Relaxed structures from a DFT study of N2H4 adsorbed on Ni(111)

They can include metastable forms and reference structures, such as a clean host or a free molecule. Learned potentials proposed many of the starting structures, and made any amorphous part.

A slab (H4N2Ni64, net moment 39.4 μB), relaxed in rev-vdW-DF2 with the first 32 atoms held:
70
Lattice="9.8909 0 0 -4.9455 8.5658 0 0 0 22.5" pbc="T T F"
Ni 0 0 6
Ni 2.473 0 6
Ni 4.946 0 6
Ni 7.418 0 6
Ni -1.236 2.141 6
Ni 1.236 2.141 6
Ni 3.709 2.141 6
Ni 6.182 2.141 6
Ni -2.473 4.283 6
Ni 0 4.283 6
Ni 2.473 4.283 6
Ni 4.946 4.283 6
Ni -3.709 6.424 6
Ni -1.236 6.424 6
Ni 1.236 6.424 6
Ni 3.709 6.424 6
Ni 0 1.428 8.019
Ni 2.473 1.428 8.019
Ni 4.946 1.428 8.019
Ni 7.418 1.428 8.019
Ni -1.236 3.569 8.019
Ni 1.236 3.569 8.019
Ni 3.709 3.569 8.019
Ni 6.182 3.569 8.019
Ni -2.473 5.71 8.019
Ni 0 5.71 8.019
Ni 2.473 5.71 8.019
Ni 4.946 5.71 8.019
Ni -3.709 7.852 8.019
Ni -1.236 7.852 8.019
Ni 1.236 7.852 8.019
Ni 3.709 7.852 8.019
Ni 1.243 0.708 10.018
Ni 6.185 0.711 10.031
Ni 8.659 0.711 10.033
Ni 4.938 2.844 10.046
Ni 0.001 2.857 10.017
Ni 7.419 2.855 10.028
Ni -1.227 4.997 10.027
Ni 3.702 4.987 10.043
Ni 6.19 4.997 10.014
Ni -2.463 7.137 10.025
Ni 0.005 7.136 10.029
Ni 2.476 7.135 10.029
Ni 4.951 7.132 10.027
Ni 3.713 0.729 10.058
Ni 2.482 2.856 10.057
Ni 1.256 4.984 10.062
Ni 1.189 2.115 11.979
Ni 6.205 2.136 12.024
Ni 8.65 2.138 12.031
Ni -2.464 4.285 12.029
Ni -0.017 4.278 12.024
Ni 4.996 4.302 11.978
Ni -3.701 6.425 12.03
Ni -1.233 6.423 12.031
Ni 1.233 6.436 12.029
Ni 3.719 6.441 12.015
Ni -2.481 8.548 12.015
Ni 0.013 8.551 12.03
Ni 2.478 8.563 12.034
Ni 4.946 8.557 12.033
Ni 3.73 2.124 12.142
Ni 2.457 4.295 12.142
N 3.355 2.522 14.087
N 2.859 3.909 14.084
H 2.564 1.909 14.329
H 3.65 4.524 14.318
H 4.105 2.4 14.782
H 2.112 4.035 14.781

A slab (H4N2Ni64, net moment 39.5 μB), relaxed in rev-vdW-DF2 with the first 32 atoms held:
70
Lattice="9.8909 0 0 -4.9455 8.5658 0 0 0 22.5" pbc="T T F"
Ni 0 0 6
Ni 2.473 0 6
Ni 4.946 0 6
Ni 7.418 0 6
Ni -1.236 2.141 6
Ni 1.236 2.141 6
Ni 3.709 2.141 6
Ni 6.182 2.141 6
Ni -2.473 4.283 6
Ni 0 4.283 6
Ni 2.473 4.283 6
Ni 4.946 4.283 6
Ni -3.709 6.424 6
Ni -1.236 6.424 6
Ni 1.236 6.424 6
Ni 3.709 6.424 6
Ni 0 1.428 8.019
Ni 2.473 1.428 8.019
Ni 4.946 1.428 8.019
Ni 7.418 1.428 8.019
Ni -1.236 3.569 8.019
Ni 1.236 3.569 8.019
Ni 3.709 3.569 8.019
Ni 6.182 3.569 8.019
Ni -2.473 5.71 8.019
Ni 0 5.71 8.019
Ni 2.473 5.71 8.019
Ni 4.946 5.71 8.019
Ni -3.709 7.852 8.019
Ni -1.236 7.852 8.019
Ni 1.236 7.852 8.019
Ni 3.709 7.852 8.019
Ni 3.712 0.713 10.025
Ni 6.188 0.713 10.027
Ni 2.477 2.85 10.028
Ni 7.422 2.849 10.028
Ni 0.004 2.852 10.026
Ni 4.95 2.852 10.031
Ni -1.233 4.994 10.032
Ni 1.242 4.993 10.033
Ni 3.716 4.995 10.027
Ni 6.184 4.994 10.026
Ni -2.469 7.136 10.025
Ni 0.004 7.136 10.032
Ni 2.477 7.136 10.025
Ni 1.227 0.703 10.057
Ni 8.671 0.704 10.056
Ni 4.95 7.153 10.058
Ni 3.713 2.14 12.03
Ni 6.184 2.14 12.031
Ni -1.24 2.155 12.016
Ni 1.246 2.155 12.013
Ni -2.47 4.278 12.03
Ni 0.003 4.283 12.031
Ni 2.477 4.279 12.032
Ni 4.948 4.28 12.03
Ni -3.693 6.405 12.01
Ni -1.231 6.42 12.031
Ni 1.236 6.42 12.031
Ni 3.698 6.406 12.012
Ni -2.449 8.561 12.01
Ni 0.003 8.565 12.03
Ni 2.456 8.56 12.012
Ni -4.945 8.564 12.206
N -0.001 0.001 14.197
H 8.918 0.003 14.531
H 0.407 0.881 14.534
H 5.217 6.622 14.569
H -3.303 7.492 14.57
N -4.268 7.497 14.933

A slab (H4N2Ni64, net moment 39.5 μB), relaxed in rev-vdW-DF2 with the first 32 atoms held:
70
Lattice="9.8909 0 0 -4.9455 8.5658 0 0 0 22.5" pbc="T T F"
Ni 0 0 6
Ni 2.473 0 6
Ni 4.946 0 6
Ni 7.418 0 6
Ni -1.236 2.141 6
Ni 1.236 2.141 6
Ni 3.709 2.141 6
Ni 6.182 2.141 6
Ni -2.473 4.283 6
Ni 0 4.283 6
Ni 2.473 4.283 6
Ni 4.946 4.283 6
Ni -3.709 6.424 6
Ni -1.236 6.424 6
Ni 1.236 6.424 6
Ni 3.709 6.424 6
Ni 0 1.428 8.019
Ni 2.473 1.428 8.019
Ni 4.946 1.428 8.019
Ni 7.418 1.428 8.019
Ni -1.236 3.569 8.019
Ni 1.236 3.569 8.019
Ni 3.709 3.569 8.019
Ni 6.182 3.569 8.019
Ni -2.473 5.71 8.019
Ni 0 5.71 8.019
Ni 2.473 5.71 8.019
Ni 4.946 5.71 8.019
Ni -3.709 7.852 8.019
Ni -1.236 7.852 8.019
Ni 1.236 7.852 8.019
Ni 3.709 7.852 8.019
Ni 1.241 0.712 10.025
Ni 6.186 0.712 10.025
Ni 8.659 0.712 10.032
Ni 0.006 2.854 10.027
Ni 7.421 2.855 10.025
Ni -1.232 4.994 10.031
Ni 1.241 4.991 10.028
Ni 3.713 4.994 10.026
Ni 6.186 4.992 10.027
Ni -2.466 7.136 10.027
Ni 0.002 7.136 10.026
Ni 2.476 7.135 10.032
Ni 4.951 7.135 10.033
Ni 3.713 0.729 10.058
Ni 2.49 2.846 10.056
Ni 4.936 2.845 10.056
Ni -1.233 2.14 12.03
Ni 1.22 2.136 12.013
Ni 6.206 2.137 12.01
Ni -2.469 4.281 12.029
Ni 0.002 4.281 12.03
Ni 2.469 4.296 12.016
Ni 4.955 4.297 12.012
Ni -3.705 6.42 12.032
Ni -1.234 6.421 12.029
Ni 1.239 6.42 12.03
Ni 3.712 6.425 12.031
Ni -2.484 8.547 12.011
Ni 0.016 8.546 12.009
Ni 2.479 8.562 12.031
Ni 4.945 8.561 12.031
Ni 3.71 2.14 12.205
N 3.716 2.145 14.196
H 2.747 2.19 14.533
H 4.164 3.007 14.53
H 3.905 0.19 14.569
H 5.313 1.001 14.565
N 4.35 1.048 14.931
